Relaxed structures: amorphous SiO2/HfO2 with an oxide layer of 75% Te and 25% Ti

Each slab has the added oxide between SiO2 below and HfO2 above. Learned potentials melted, quenched and relaxed it. DFT then relaxed only its middle, for up to 12 steps.

A slab (Hf24O112Si24Te6Ti2), relaxed in r2SCAN:
168
Lattice="10.5 0 0 0 10.5 0 0 0 30" pbc="T T F"
O 0.666 5.363 5.4
O 9.705 2.914 5.482
O 4.953 0.424 5.84
O 2.442 7.147 5.769
O 10.183 0.298 5.909
O 7.594 1.298 5.92
O 0.193 8.203 6.006
O 2.316 9.972 6.007
Si 10.303 4.247 6.215
O 4.221 5.457 6.248
Si 0.956 6.766 6.223
Si 9.18 1.547 6.258
O 5.508 2.968 6.376
Si 6.073 1.426 6.522
O 6.653 5.391 6.513
O 4.506 8.368 6.468
Si 0.749 9.684 6.472
Si 3.874 9.891 6.543
O 9.153 5.271 6.674
Si 3.725 6.947 6.705
Si 5.353 4.503 6.893
O 0.578 3.699 7.537
Si 7.882 5.614 7.519
O 0.909 6.389 7.822
O 9.308 1.839 7.857
O 6.154 0.969 8.088
O 0.769 9.697 8.105
O 3.804 10.355 8.107
O 7.91 7.113 8.169
O 3.369 6.848 8.302
O 5.13 4.514 8.514
Si 10.492 2.656 8.632
O 7.689 4.542 8.74
O 1.204 1.643 9.01
Si 2.011 6.292 9.008
Si 4.909 0.551 9.057
O 2.12 4.622 9.195
Si 1.011 0.07 9.465
Si 6.319 4.721 9.61
O 4.323 1.882 9.845
Si 7.715 7.186 9.79
O 9.825 3.349 9.919
O 6.433 6.244 10.177
O 7.536 8.702 10.217
O 5.407 10.11 10.247
O 2.251 9.964 10.34
O 10.209 0.025 10.443
O 1.992 6.431 10.645
O 9.035 6.631 10.563
O 6.119 3.617 10.757
Si 2.194 4.739 10.801
Si 4.675 2.932 11.046
Si 6.734 9.786 11.091
O 7.719 0.576 11.21
O 3.608 4.144 11.262
Si 10.02 3.481 11.511
Si 9.273 0.504 11.676
O 1.084 3.942 11.693
O 3.995 8.245 11.714
Si 2.808 9.376 11.759
Si 9.274 6.244 12.116
O 9.757 2.005 12.156
O 9.041 4.606 12.187
O 4.738 2.23 12.511
O 1.586 8.652 12.508
O 0.301 6.373 12.566
O 6.408 9.247 12.578
O 3.401 0.012 12.73
O 9.344 9.943 12.894
O 8.503 7.329 13.07
O 5.667 6.476 13.172
Si 1.123 7.438 13.441
Te 5.026 8.126 13.378
Te 3.243 1.782 13.625
Si 9.062 8.676 13.889
O 2.189 6.596 14.291
O 0.051 8.194 14.429
O 3.275 3.718 14.527
O 4.327 1.27 15.037
Ti 2.071 4.887 15.188
O 8.228 9.066 15.175
Te 9.656 2.54 15.331
O 0.458 3.955 15.292
Te 7.245 5.524 15.446
O 8.185 3.655 15.613
O 8.828 6.387 16.147
O 6.475 7.408 16.119
O 2 10.043 16.327
Te 4.328 2.716 16.638
O 2.608 5.207 16.798
Ti 7.979 8.023 16.785
Te 1.142 8.426 16.764
O 9.757 1.676 16.94
O 6.2 4.951 16.858
O 2.616 2.144 17.046
O 9.929 9.046 17.313
O 4.847 1.231 17.765
Hf 2.757 0.313 18.212
O 7.591 9.254 18.339
O 4.381 3.909 18.528
O 7.946 6.714 18.512
O 1.799 8.86 18.497
Hf 9.491 0.301 18.618
O 7.738 1.313 18.624
O 0.781 6.545 18.568
O 4.29 6.49 18.69
O 4.374 9.496 18.739
O 0.901 0.873 18.812
O 0.786 3.996 18.768
O 7.924 4.184 18.766
Hf 2.531 5.348 18.884
Hf 6.106 5.45 18.879
Hf 6.115 0.108 18.995
Hf 9.619 5.358 19.1
O 2.912 1.577 19.905
Hf 0.955 2.553 20.116
Hf 7.86 2.758 20.148
Hf 4.23 7.998 20.143
Hf 7.884 8.027 20.137
O 9.595 1.667 20.233
Hf 0.933 7.999 20.192
O 6 1.627 20.347
Hf 4.39 2.838 20.256
O 6.134 6.952 20.295
O 9.622 9.412 20.289
O 2.537 6.763 20.414
O 9.596 6.848 20.477
O 2.651 4.077 20.6
O 6.077 4.209 20.582
O 6.242 9.439 20.636
O 9.591 4.131 20.693
O 2.584 9.294 20.722
O 0.866 2.987 22.292
O 4.369 2.984 22.287
O 7.868 2.988 22.287
O 0.875 8.238 22.274
O 4.369 8.236 22.285
O 7.868 8.238 22.277
O 0.873 0.267 22.471
O 4.373 0.263 22.483
O 7.87 0.266 22.478
O 0.874 5.512 22.476
O 4.372 5.512 22.477
O 7.872 5.515 22.475
Hf 2.622 4.397 22.77
Hf 6.122 4.398 22.766
Hf 9.621 4.4 22.771
Hf 2.621 9.649 22.762
Hf 6.122 9.65 22.768
Hf 9.622 9.653 22.756
Hf 0.871 1.732 23.872
Hf 4.372 1.735 23.872
Hf 7.872 1.737 23.87
Hf 0.875 6.989 23.86
Hf 4.373 6.983 23.867
Hf 7.873 6.988 23.863
O 2.621 3.029 24.247
O 6.119 3.029 24.241
O 9.615 3.033 24.248
O 2.616 8.281 24.237
O 6.125 8.278 24.24
O 9.623 8.284 24.227
O 2.618 0.586 24.291
O 6.124 0.587 24.299
O 9.624 0.589 24.288
O 2.624 5.838 24.292
O 6.123 5.837 24.291
O 9.624 5.843 24.29

A slab (Hf24O112Si24Te6Ti2), relaxed in r2SCAN:
168
Lattice="10.5 0 0 0 10.5 0 0 0 30" pbc="T T F"
O 6.724 8.22 5.144
O 9.567 7.525 5.165
O 1.742 6.793 5.621
O 4.538 7.1 5.665
Si 8.147 7.855 5.933
Si 0.199 6.823 6.144
Si 5.357 8.448 6.082
O 7.968 3.675 6.314
O 10.166 5.298 6.393
Si 3.17 6.574 6.393
O 4.016 9.436 6.424
O 6.979 1.038 6.606
O 5.403 3.307 6.594
O 3.407 5.007 6.645
O 8.493 9.266 6.715
O 7.877 6.436 6.778
Si 6.842 2.643 6.942
Si 8.683 5.002 6.999
O 6.141 8.973 7.439
Si 7.304 10.127 7.427
O 0.11 7.643 7.545
Si 4.506 4.257 7.561
O 3.148 7.397 7.798
Si 3.329 9.028 7.873
O 1.824 9.548 8.122
O 5.345 5.358 8.474
O 6.963 2.756 8.552
O 3.683 3.305 8.572
O 8.854 4.557 8.573
Si 0.592 8.653 8.709
O 7.638 0.006 8.953
O 9.391 1.949 9.199
O 4.172 9.455 9.188
O 10.077 9.801 9.193
Si 8.37 3.194 9.258
Si 9.018 0.432 9.644
O 1.815 1.773 9.744
Si 3.014 2.887 9.982
O 0.794 7.745 10.018
Si 5.538 5.779 10.071
O 6.945 6.524 10.436
O 4.384 6.931 10.377
Si 4.138 8.551 10.614
O 8.199 3.601 10.775
O 2.545 4.22 10.809
Ti 2.584 0.577 10.923
O 3.926 1.84 10.897
O 5.661 4.373 10.998
O 2.727 9.184 11.137
O 8.563 0.556 11.169
O 9.372 6.624 11.403
Si 0.282 7.413 11.52
Si 7.026 3.843 11.831
Si 7.829 6.539 11.818
O 5.161 9.045 11.767
O 1.345 6.328 12.076
Si 2.134 4.925 12.224
O 1.704 0.916 12.436
O 0.023 8.759 12.429
Si 8.073 1.012 12.629
O 7.194 2.429 12.691
O 7.468 5.17 12.664
O 7.477 7.784 12.755
O 1.278 3.882 13.126
O 3.479 5.255 13.091
O 7.077 10.385 13.239
O 9.482 0.739 13.434
Ti 4.697 9.083 13.563
Si 10.136 9.733 13.705
O 3.682 7.688 13.825
Si 7.455 8.921 13.899
O 3.638 0.013 14.003
Si 2.12 0.564 13.969
O 8.943 8.982 14.542
O 1.008 10.009 14.525
Si 1.443 3.429 14.678
O 2.064 1.929 14.82
O 6.099 8.696 14.753
Te 3.605 6.01 14.882
O 10.45 3.402 15.298
O 2.552 4.342 15.434
O 2.09 6.873 15.664
Te 4.731 2.358 16.443
O 3.845 0.726 16.883
O 6.303 1.416 16.909
Te 9.657 3.823 17.005
O 10.141 5.57 17.013
Te 1.84 6.322 17.597
O 3.727 6.792 17.816
O 0.49 2.94 17.991
O 4.25 3.247 17.969
O 0.93 7.926 17.961
Hf 5.698 10.307 18.123
Te 2.24 10.424 18.088
O 7.17 9.077 18.164
O 3.815 9.37 18.342
O 2.455 1.365 19.368
O 5.487 1.172 19.583
O 5.929 6.673 19.639
Hf 4.158 7.604 19.63
O 9.301 4.122 19.828
O 9.19 6.854 19.778
O 1.77 9.555 19.774
O 9.275 1.619 19.945
O 2.172 6.811 19.874
O 9.295 9.357 19.912
O 2.272 3.962 19.958
Hf 7.531 8.114 19.983
O 5.592 9.148 20.031
Hf 4.027 2.835 20.071
Te 7.628 2.771 20.142
Hf 0.488 2.866 20.097
O 5.721 3.915 20.097
Hf 0.373 7.984 20.111
Hf 5.588 0.088 21.426
Hf 9.282 0.148 21.398
Hf 2.254 5.407 21.423
Hf 5.774 5.462 21.379
Hf 9.233 5.515 21.376
O 4.058 6.54 21.412
Hf 2.271 0.143 21.468
O 0.645 1.352 21.483
O 7.347 1.357 21.485
O 3.918 1.39 21.555
O 0.463 6.581 21.629
O 7.482 6.563 21.637
O 7.638 3.959 21.757
O 0.462 4.057 21.817
O 7.488 9.34 21.773
O 3.935 4.056 21.87
O 0.475 9.291 21.875
O 3.873 9.338 21.867
O 2.223 5.184 23.512
O 5.718 5.186 23.515
O 9.218 5.189 23.512
O 2.214 10.434 23.52
O 5.726 10.436 23.517
O 9.219 10.441 23.517
O 2.22 2.654 23.708
O 5.719 2.657 23.705
O 9.219 2.661 23.712
O 2.217 7.907 23.709
O 5.718 7.908 23.714
O 9.218 7.912 23.708
Hf 0.47 3.773 23.995
Hf 3.969 3.772 23.995
Hf 7.468 3.775 23.995
Hf 0.468 9.027 24.001
Hf 3.968 9.021 24
Hf 7.468 9.027 24.002
Hf 2.218 1.187 25.103
Hf 5.72 1.189 25.099
Hf 9.219 1.188 25.104
Hf 2.217 6.434 25.098
Hf 5.717 6.436 25.101
Hf 9.217 6.439 25.097
O 0.47 2.336 25.527
O 3.969 2.334 25.525
O 7.466 2.337 25.524
O 0.47 5.143 25.466
O 3.969 5.14 25.47
O 7.467 5.143 25.469
O 0.466 7.584 25.525
O 3.965 7.582 25.529
O 7.468 7.585 25.527
O 0.466 10.393 25.478
O 3.971 10.392 25.47
O 7.473 10.394 25.477

A slab (Hf24O112Si24Te6Ti2), relaxed in r2SCAN:
168
Lattice="10.5 0 0 0 10.5 0 0 0 30" pbc="T T F"
O 8.241 4.316 5.322
O 0.232 5.026 5.441
O 5.349 4.508 5.454
O 10.277 2.437 5.843
O 2.716 5.594 5.855
O 0.695 7.567 5.911
Si 9.689 3.949 6.027
Si 6.854 4.629 6.136
O 0.072 10.287 6.09
O 8.18 1.117 6.283
Si 1.188 6.043 6.258
O 2.595 9.152 6.27
Si 3.985 4.705 6.38
O 5.634 1.477 6.503
Si 9.772 1.103 6.641
O 3.477 3.138 6.618
O 6.851 6.189 6.646
Si 0.996 9.025 6.578
O 5.046 8.304 7.083
Si 7.044 1.832 7.198
Si 4.295 1.884 7.315
O 6.988 3.467 7.288
Si 3.743 9.258 7.419
O 3.729 0.395 7.633
O 4.532 5.652 7.63
Si 5.669 6.847 7.585
O 9.613 4.097 7.654
O 0.929 5.877 7.869
O 0.747 9.041 8.188
O 9.845 1.242 8.293
O 7.288 1.22 8.694
O 4.702 2.615 8.7
Si 10.188 5.199 8.693
O 3.22 8.6 8.812
O 8.946 6.193 8.977
O 6.398 7.083 9.011
Si 8.733 1.06 9.464
Si 1.641 8.642 9.537
Si 7.673 6.579 9.878
O 0.239 4.655 10.09
Si 4.595 2.4 10.311
O 2.238 7.131 10.348
O 0.171 8.222 10.305
O 8.843 10.182 10.287
O 1.993 9.978 10.489
O 8.963 2.193 10.596
O 4.374 0.827 10.664
O 7.325 5.243 10.723
O 8.072 7.794 10.85
Si 9.341 8.8 10.944
O 5.886 3.081 10.977
O 3.389 3.194 11.1
Si 3.329 10.275 11.324
O 4.105 8.841 11.631
Si 0.318 4.904 11.665
Si 6.746 4.185 11.777
Te 3.193 7.2 11.906
O 1.881 4.982 12.13
Si 9.09 2.504 12.178
O 10.169 6.25 12.252
O 10.252 3.607 12.394
Si 2.824 3.711 12.516
O 7.776 3.31 12.634
O 9.719 8.833 12.569
O 2.905 0.238 12.794
O 6.042 5.07 12.932
O 1.743 7.831 12.999
Si 0.114 7.583 13.074
O 9.328 1.277 13.167
O 1.986 2.595 13.299
O 3.764 4.398 13.643
Si 2.361 1.159 13.974
Si 5.221 4.81 14.297
O 10.324 7.214 14.645
O 1.117 0.574 14.77
O 3.667 1.469 14.914
Hf 9.643 0.82 15.046
O 5.212 6.169 15.147
O 5.611 3.568 15.276
O 8.982 9.511 15.486
Te 1.798 5.043 15.737
O 8.054 1.863 15.801
O 2.633 6.631 16.1
Ti 4.324 2.57 16.155
Te 9.418 7.856 16.215
O 3.727 9.12 16.238
O 3.199 4.015 16.528
O 10.346 2.129 16.637
Hf 4.534 7.322 16.618
Te 8.738 3.179 16.999
O 0.561 5.055 17.117
O 0.442 8.363 17.074
O 5.118 1.279 17.219
O 6.183 8.183 17.221
O 2.554 1.471 17.258
Ti 3.641 10.436 17.38
O 7.52 2.631 18.445
Te 1.169 1.512 18.599
O 4.507 6.81 18.684
O 2.21 9.91 18.652
O 9.789 3.488 18.799
O 1.875 3.303 18.966
O 1.9 6.699 18.983
O 9.85 6.704 18.993
O 9.95 9.996 18.998
O 4.677 10.088 18.965
O 7.201 10.203 18.966
Hf 6.023 1.34 19.218
O 4.815 3.136 19.166
Te 6.019 4.974 19.22
Hf 0.735 5.053 19.237
Hf 0.686 8.409 19.189
Hf 6.146 8.474 19.208
O 7.055 6.625 19.257
O 2.3 1.344 20.326
Hf 3.314 6.737 20.435
Hf 8.756 3.003 20.496
Hf 3.333 3.147 20.498
O 7.41 4.595 20.511
Hf 8.682 10.216 20.471
Hf 8.651 6.701 20.564
Hf 3.368 10.069 20.552
O 7.445 1.479 20.721
O 2.321 4.932 20.723
O 7.576 8.466 20.725
O 4.871 5.154 20.784
O 2.191 8.456 20.759
O 4.759 1.31 20.949
O 4.779 8.389 20.891
O 10.015 1.444 20.953
O 10.006 4.915 20.952
O 10.055 8.329 20.978
O 3.659 3.162 22.61
O 8.909 3.156 22.61
O 3.658 6.657 22.61
O 8.908 6.66 22.61
O 3.657 10.156 22.609
O 8.907 10.159 22.611
O 0.939 3.157 22.806
O 6.187 3.157 22.808
O 0.936 6.653 22.807
O 6.187 6.659 22.805
O 0.934 10.156 22.806
O 6.188 10.158 22.807
Hf 5.075 1.407 23.091
Hf 10.323 1.407 23.093
Hf 5.073 4.908 23.093
Hf 10.323 4.905 23.093
Hf 5.073 8.409 23.092
Hf 10.322 8.405 23.092
Hf 2.411 3.157 24.196
Hf 7.661 3.157 24.197
Hf 2.41 6.654 24.196
Hf 7.659 6.658 24.195
Hf 2.409 10.155 24.194
Hf 7.661 10.157 24.197
O 1.266 1.407 24.619
O 3.707 1.409 24.561
O 6.515 1.407 24.622
O 8.958 1.41 24.568
O 1.264 4.905 24.623
O 3.707 4.91 24.568
O 6.514 4.909 24.62
O 8.955 4.908 24.565
O 1.266 8.405 24.617
O 3.708 8.407 24.567
O 6.516 8.41 24.619
O 8.958 8.408 24.568

A slab (Hf24O112Si24Te6Ti2), relaxed in r2SCAN:
168
Lattice="10.5 0 0 0 10.5 0 0 0 30" pbc="T T F"
O 6.974 1.133 5.31
O 1.548 0.157 5.534
O 4.211 0.313 5.491
O 9.504 0.503 5.5
O 8.792 3.213 5.5
Si 8.408 1.641 5.899
O 10.424 8.464 6.028
O 9.564 5.928 6.148
Si 5.689 0.572 6.161
Si 2.854 0.858 6.206
Si 0.152 10.073 6.194
O 3.076 2.492 6.281
Si 8.686 4.574 6.445
O 7.142 5.053 6.427
O 6.045 9.573 6.655
Si 9.586 7.378 6.925
O 4.683 4.481 7.044
O 8.088 7.968 7.024
O 5.433 1.809 7.197
Si 4.251 2.934 7.343
O 8.391 1.663 7.534
Si 5.97 5.375 7.491
O 5.741 6.997 7.57
Si 6.633 8.383 7.568
O 2.651 0.529 7.817
O 0.215 10.229 7.829
O 0.504 2.255 7.872
O 9.149 4.119 7.939
Si 9.465 2.589 8.335
Si 1.196 0.878 8.45
O 10.138 7.206 8.459
O 3.826 2.789 8.883
O 6.43 4.784 8.926
O 6.766 9.087 9.01
O 1.681 1.359 9.933
O 9.466 2.142 9.87
Si 10.351 7.108 10.048
Si 2.908 2.432 10.177
O 1.089 6.118 10.368
Si 6.612 4.519 10.507
Si 6.489 9.726 10.459
O 5.947 0.75 10.573
O 0.183 8.607 10.603
O 2.426 3.885 10.661
O 8.058 3.92 10.848
O 9.065 6.551 10.868
O 5.566 3.409 10.977
O 7.951 9.748 11.132
Si 9.322 3.022 11.209
O 5.558 8.675 11.296
O 3.733 1.755 11.416
Si 1.385 4.871 11.361
O 6.608 5.892 11.397
O 0.039 4.004 11.544
Si 5.358 1.911 11.577
Si 8.019 6.344 12.092
Si 0.49 9.048 12.123
O 1.765 10.039 12.082
O 9.159 1.994 12.433
O 3.401 7.615 12.381
Si 4.732 8.549 12.675
Si 8.186 9.388 12.674
O 1.971 5.364 12.801
O 0.7 7.634 12.946
O 7.932 7.774 12.87
O 9.749 9.699 12.926
O 5.92 1.918 13.081
O 4.335 10.027 13.133
O 8.387 5.281 13.257
Te 2.555 0.288 13.658
O 7.198 10.117 13.696
Te 2.263 7.028 13.783
Si 9.921 1.99 13.888
O 5.374 7.729 13.944
O 0.824 1.268 13.955
O 10.016 3.546 14.324
Si 8.767 4.521 14.639
O 2.2 9.182 14.607
Hf 6.825 1.323 14.775
O 8.858 1.335 14.904
O 7.5 3.611 15.316
Te 6.719 7.921 15.322
O 6.828 6.1 15.574
O 9.401 5.552 15.724
O 5.07 1.33 16.009
O 7.347 0.024 16.378
Te 9.175 10.094 16.533
O 5.43 8.166 16.671
Te 3.792 0.132 16.78
O 2.287 1.27 16.896
Hf 6.991 4.754 17.076
O 1.205 6.826 17.051
Ti 0.012 5.308 17.21
O 1.12 3.953 17.286
O 8.693 8.391 17.301
O 5.087 5.422 17.58
O 9.556 0.882 17.896
O 8.819 4.205 17.897
Hf 1.662 2.392 18.488
Te 5.283 7.127 18.489
O 4.176 0.569 18.587
O 7.166 6.292 18.551
O 2.808 8.876 18.634
Ti 1.52 7.578 18.66
O 6.65 3.571 18.878
O 10.345 6.109 19.007
O 6.817 1.087 19.07
Hf 8.519 2.287 19.089
O 3.364 3.256 19.117
O 10.488 8.746 19.108
O 6.845 8.629 19.203
Hf 8.683 7.683 19.295
O 10.455 2.942 19.439
Hf 5.154 2.205 19.479
O 2.496 6.313 19.602
O 1.629 0.826 19.91
O 5.183 6.056 20.323
Hf 3.359 9.953 20.395
O 8.83 0.863 20.529
Hf 10.197 4.695 20.487
Hf 3.394 4.85 20.492
Hf 6.887 4.998 20.503
Hf 6.791 10.133 20.51
Hf 10.497 10.204 20.509
O 8.543 6.116 20.723
O 4.995 0.902 20.904
O 8.462 3.564 20.889
O 5.163 3.631 21
O 1.583 4.055 21.015
O 5.01 8.92 20.956
O 8.646 8.893 20.964
O 1.658 8.969 21.061
O 3.336 4.837 22.625
O 6.848 4.835 22.628
O 10.344 4.837 22.628
O 3.34 10.084 22.62
O 6.848 10.084 22.622
O 10.343 10.085 22.621
O 3.338 2.308 22.82
O 6.844 2.307 22.817
O 10.341 2.308 22.822
O 3.342 7.557 22.82
O 6.84 7.555 22.816
O 10.34 7.556 22.82
Hf 1.59 3.424 23.111
Hf 5.091 3.421 23.104
Hf 8.593 3.425 23.109
Hf 1.59 8.671 23.102
Hf 5.092 8.671 23.105
Hf 8.591 8.673 23.103
Hf 3.34 0.832 24.206
Hf 6.843 0.836 24.207
Hf 10.341 0.833 24.208
Hf 3.339 6.085 24.212
Hf 6.841 6.087 24.211
Hf 10.34 6.086 24.213
O 1.59 1.979 24.637
O 5.092 1.98 24.629
O 8.59 1.982 24.636
O 1.593 4.789 24.587
O 5.088 4.79 24.575
O 8.596 4.791 24.586
O 1.589 7.232 24.634
O 5.092 7.233 24.637
O 8.587 7.234 24.634
O 1.593 10.036 24.577
O 5.092 10.039 24.575
O 8.594 10.039 24.578

A slab (Hf24O112Si24Te6Ti2), relaxed in r2SCAN:
168
Lattice="10.5 0 0 0 10.5 0 0 0 30" pbc="T T F"
O 3.003 5.303 5.318
O 2.218 7.992 5.351
O 0.328 6.162 5.551
O 0.389 10.054 5.588
O 3.007 0.001 5.881
O 3.948 2.685 5.872
Si 1.937 6.441 5.856
O 8.006 0.011 6.009
O 5.602 4.932 6.098
O 9.13 8.247 6.077
Si 1.809 9.397 6.114
Si 4.059 4.326 6.164
O 8.254 5.712 6.316
Si 9.542 6.713 6.429
Si 9.46 9.825 6.372
Si 3.913 1.186 6.59
O 5.473 0.71 6.746
Si 6.841 5.403 7.096
Si 6.946 0.243 7.253
O 2.064 6.485 7.481
O 3.537 4.511 7.645
O 1.465 8.93 7.676
O 6.519 6.773 7.919
O 9.767 10.467 7.862
O 3.166 1.264 8.036
O 10.076 6.903 7.956
O 6.835 9.361 8.123
O 7.665 1.368 8.204
O 7.048 4.171 8.151
Si 1.074 7.456 8.317
Si 9.141 1.09 8.878
Si 6.793 7.977 8.978
O 10.055 2.446 9.114
Si 3.404 4.046 9.177
O 3.762 9.63 9.36
Si 2.862 0.502 9.472
O 2.092 3.155 9.499
O 4.86 3.403 9.507
Si 6.384 3.965 9.628
O 8.272 7.823 9.736
O 1.339 0.138 9.885
O 0.756 7.544 9.888
O 3.258 5.376 10.077
O 5.687 8.054 10.147
Si 0.636 2.912 10.217
O 9.215 0.512 10.374
O 7.216 2.897 10.517
Si 9.723 7.758 10.493
O 6.362 5.329 10.552
Si 4.326 8.789 10.605
O 3.624 1.288 10.71
O 0.203 4.362 10.785
O 3.185 7.753 11.064
Si 0.234 0.242 11.261
Si 3.194 6.19 11.445
O 9.96 9.069 11.388
O 0.657 1.892 11.462
O 9.663 6.552 11.607
O 4.595 9.692 11.934
Si 0.266 5.358 12.023
Si 4.379 0.815 12.052
Si 6.8 2.665 12.074
O 5.94 1.297 12.168
Si 5.987 5.355 12.168
O 1.802 5.897 12.225
O 4.507 6.004 12.373
O 1.511 10.136 12.388
O 5.771 3.795 12.573
Te 8.051 9.929 12.599
O 9.71 0.385 12.825
O 8.164 2.733 12.94
O 7.147 5.94 13.089
O 3.579 1.239 13.382
O 10.129 5.002 13.437
O 7.998 8.401 13.627
Te 1.709 8.669 13.569
Hf 8.893 6.579 13.841
O 0.08 7.92 13.926
Ti 9.111 1.768 14.141
O 7.786 0.438 14.256
O 0.469 1.963 14.438
Ti 2.104 1.22 14.511
O 1.787 9.929 15.025
O 8.965 6.248 15.79
Te 5.583 9.362 15.752
O 8.725 2.413 15.927
O 5.417 7.504 15.898
O 2.795 2.02 15.966
O 5.877 2.74 16.045
O 3.699 4.941 16.213
O 0.545 4.915 16.734
O 0.709 7.479 16.745
Si 10.1 6.267 16.927
O 6.94 9.687 16.927
Hf 4.098 3.182 16.967
Te 7.413 3.213 17.006
O 4.163 9.626 16.993
Hf 4.535 6.334 17.299
Te 0.637 3.177 17.432
O 9.357 9.22 17.422
Te 0.683 9.155 17.664
O 5.36 4.592 18.12
O 7.271 1.794 18.261
O 2.981 6.883 18.344
O 2.268 3.449 18.438
O 9.443 6.359 18.397
O 4.614 1.837 18.501
Hf 8.027 10.28 18.592
O 9.907 3.592 18.781
O 9.692 0.816 18.942
O 5.855 6.97 18.886
Hf 4.039 10.359 18.86
O 2.284 0.662 19.081
O 0.697 8.427 19.444
O 6.048 10.141 19.462
O 8.115 8.734 19.946
Hf 5.868 5.049 20.051
Hf 5.984 1.983 20.164
Hf 2.697 2.277 20.209
Hf 9.375 2.262 20.236
O 7.27 3.602 20.157
Hf 9.453 7.167 20.169
Hf 2.556 7.269 20.205
O 3.978 8.774 20.16
Hf 6.079 8.235 20.346
O 4.558 3.538 20.456
O 4.212 0.984 20.83
O 7.773 1.042 20.78
O 0.77 1.954 20.78
O 4.252 6.232 20.815
O 0.764 6.309 20.78
O 7.592 6.33 20.771
O 2.489 2.303 22.422
O 5.986 2.304 22.418
O 9.487 2.305 22.419
O 2.489 7.551 22.405
O 5.993 7.554 22.404
O 9.496 7.551 22.402
O 2.493 5.021 22.605
O 5.991 5.024 22.597
O 9.491 5.024 22.602
O 2.491 10.276 22.609
O 5.989 10.278 22.613
O 9.492 10.278 22.607
Hf 0.741 0.892 22.901
Hf 4.24 0.893 22.905
Hf 7.741 0.893 22.902
Hf 0.742 6.139 22.885
Hf 4.241 6.14 22.884
Hf 7.741 6.142 22.883
Hf 2.491 3.556 24.003
Hf 5.99 3.56 23.998
Hf 9.489 3.557 24.001
Hf 2.49 8.8 23.993
Hf 5.991 8.802 23.994
Hf 9.493 8.8 23.99
O 0.736 2.258 24.375
O 4.242 2.261 24.378
O 7.739 2.263 24.374
O 0.741 4.701 24.419
O 4.242 4.705 24.419
O 7.738 4.707 24.417
O 0.741 7.503 24.361
O 4.244 7.508 24.356
O 7.743 7.509 24.356
O 0.741 9.945 24.422
O 4.237 9.948 24.428
O 7.744 9.949 24.423
